Relaxed surfaces of Sc3B4S (P-6m2)

Miller indices refer to the conventional cell with roughly a = 3.2 Å, c = 10.3 Å. A slab's termination, or an adsorbate's site, needn't be the most stable one. Unless it was free, the lattice is the bulk crystal's, which may come from another functional.

A (0001) slab (8 B, 2 S and 6 Sc atoms), relaxed in r2SCAN:
16
Lattice="3.2289 0 0 0 5.5927 0 0 0 25.3587" pbc="T T F"
S 1.614 4.694 7.566
Sc 1.614 2.867 9.243
Sc 0 5.523 9.227
B 0 1.843 10.84
B 1.614 0.921 10.931
B 0 3.731 10.897
B 1.614 4.662 10.999
Sc 1.614 2.789 12.668
Sc 0 5.585 12.691
B 0 1.866 14.36
B 0 3.718 14.428
B 1.614 0.934 14.462
B 1.614 4.639 14.519
Sc 0 0.071 16.115
Sc 1.614 2.727 16.131
S 0 1.898 17.793

A (0001) slab (4 B, 1 S and 3 Sc atoms), relaxed in r2SCAN with the first 3 atoms held:
8
Lattice="3.2289 0 0 -1.6145 2.7963 0 0 0 23.5764" pbc="T T F"
B 1.614 0.932 10.891
B 0 1.864 10.941
Sc 0 0 12.679
S 0 1.864 7.506
Sc 0 0 9.029
B 1.614 0.932 14.461
B 0 1.864 14.458
Sc 0 0 16.15

A (10-13) slab (20 B, 5 S and 15 Sc atoms), relaxed in r2SCAN with the first 12 atoms held:
40
Lattice="3.2289 0 0 1.6145 13.4074 0 0 0 24.384" pbc="T T F"
B 3.229 11.886 10.39
S 3.229 1.746 11.816
B 1.614 6.219 11.819
B 3.229 10.681 11.813
Sc 1.614 3.72 12.204
Sc 3.229 8.158 12.179
Sc 1.614 12.597 12.155
B 3.229 5.597 12.515
B 1.614 10.137 12.571
B 3.229 4.47 14
B 1.614 8.931 13.994
S 3.229 13.404 13.997
S 3.229 5.438 7.241
Sc 3.229 2.671 7.649
B 1.614 0.831 7.684
Sc 1.614 7.275 7.804
B 1.614 9.761 7.763
Sc 3.229 11.623 7.816
B 3.229 0.246 8.247
B 3.229 9.167 8.264
S 1.614 3.498 9.526
B 1.614 12.437 9.647
B 3.229 7.95 9.665
Sc 3.229 5.478 9.918
Sc 1.614 0.926 10.023
Sc 1.614 9.904 10.084
B 1.614 7.324 10.339
Sc 3.229 1.979 14.312
Sc 1.614 6.393 14.283
Sc 3.229 10.852 14.438
B 1.614 3.855 14.666
B 3.229 8.408 14.731
B 1.614 2.692 16.097
B 3.229 7.13 16.142
Sc 3.229 4.651 16.538
Sc 1.614 8.959 16.451
S 1.614 11.51 16.521
Sc 1.614 0.276 16.618
B 3.229 2.058 16.607
B 1.614 6.529 16.61

A (10-12) slab (20 B, 5 S and 15 Sc atoms), relaxed in r2SCAN with the first 13 atoms held:
40
Lattice="3.2289 0 0 0 11.8601 0 0 0 26.4445" pbc="T T F"
S 0 2.853 11.578
Sc 1.614 4.864 11.597
B 0 6.767 11.557
Sc 0 0.403 12.382
B 1.614 10.316 12.398
B 0 5.932 13.225
Sc 1.614 7.904 13.222
B 0 9.921 13.244
S 1.614 1.535 14.044
B 1.614 5.448 14.023
Sc 0 3.546 14.063
Sc 1.614 10.944 14.848
B 0 8.997 14.864
Sc 0 2.645 7.301
B 1.614 1.019 7.716
Sc 1.614 10.443 8.306
B 0 0.592 8.423
S 1.614 4.29 8.585
B 0 8.626 8.595
Sc 0 6.272 9.123
B 1.614 8.146 9.197
Sc 1.614 1.694 9.951
B 0 11.601 9.988
B 1.614 7.21 10.784
B 1.614 11.216 10.814
Sc 0 9.225 10.851
Sc 0 6.584 15.61
B 1.614 4.614 15.655
B 1.614 8.647 15.715
B 0 4.14 16.443
Sc 1.614 2.187 16.461
S 0 0.136 16.585
B 1.614 7.638 17.287
Sc 0 9.61 17.634
B 0 7.13 17.854
B 0 3.265 18.079
Sc 1.614 5.273 18.12
B 1.614 2.759 18.679
Sc 0 0.926 19.064
S 1.614 10.787 19.314

A (11-26) slab (36 B, 9 S and 27 Sc atoms), relaxed in r2SCAN:
72
Lattice="5.5927 0 0 0 14.2554 0 0 0 24.4375" pbc="T T F"
S 4.75 0.923 7.105
Sc 5.574 12.302 7.41
Sc 5.558 3.235 7.502
Sc 5.588 7.688 7.625
B 4.731 10.033 7.772
B 0.811 10.052 7.788
B 0.826 5.389 7.862
B 4.768 5.4 7.857
S 1.91 13.729 8.318
Sc 2.771 11.198 8.523
Sc 2.851 1.918 8.598
B 1.882 4.232 8.698
B 3.724 4.257 8.731
Sc 2.793 6.566 8.726
B 1.838 8.933 8.781
B 3.725 8.962 8.806
Sc 0.015 0.795 9.669
S 4.661 12.645 9.699
B 0.941 3.098 9.814
B 4.663 3.135 9.854
B 0.924 7.885 10.01
B 4.639 7.853 9.981
Sc 0.009 10.191 9.971
Sc 5.59 5.5 10.063
B 1.864 2.002 10.939
B 3.735 1.964 10.906
Sc 2.786 13.937 10.894
Sc 2.78 9.08 11.044
S 1.895 11.542 10.973
Sc 2.796 4.387 11.065
B 1.866 6.75 11.158
B 3.709 6.784 11.189
B 0.931 0.869 12.053
B 4.652 0.908 12.086
Sc 5.584 12.834 12.133
Sc 0.006 3.285 12.219
S 4.622 10.413 12.219
Sc 5.584 7.992 12.304
B 0.931 5.701 12.385
B 4.652 5.662 12.351
B 3.709 14.041 13.248
B 1.866 14.075 13.28
Sc 2.796 2.183 13.373
Sc 2.78 11.745 13.394
B 1.864 4.568 13.498
B 3.735 4.606 13.532
Sc 2.786 6.888 13.543
S 1.895 9.283 13.464
Sc 5.59 1.07 14.374
B 0.924 12.941 14.428
Sc 0.009 10.634 14.467
B 4.639 12.972 14.457
B 4.663 3.435 14.584
B 0.941 3.472 14.624
S 4.661 8.18 14.739
Sc 0.015 5.775 14.769
B 3.725 11.863 15.632
Sc 2.793 0.004 15.712
B 1.882 2.338 15.74
B 3.724 2.313 15.707
B 1.838 11.892 15.657
Sc 2.851 4.651 15.84
Sc 2.771 9.628 15.914
S 1.91 7.096 16.119
B 0.826 1.18 16.576
B 4.768 1.17 16.581
B 0.811 10.773 16.649
B 4.731 10.792 16.665
Sc 5.588 13.137 16.812
Sc 5.558 3.335 16.936
Sc 5.574 8.523 17.028
S 4.75 5.647 17.333
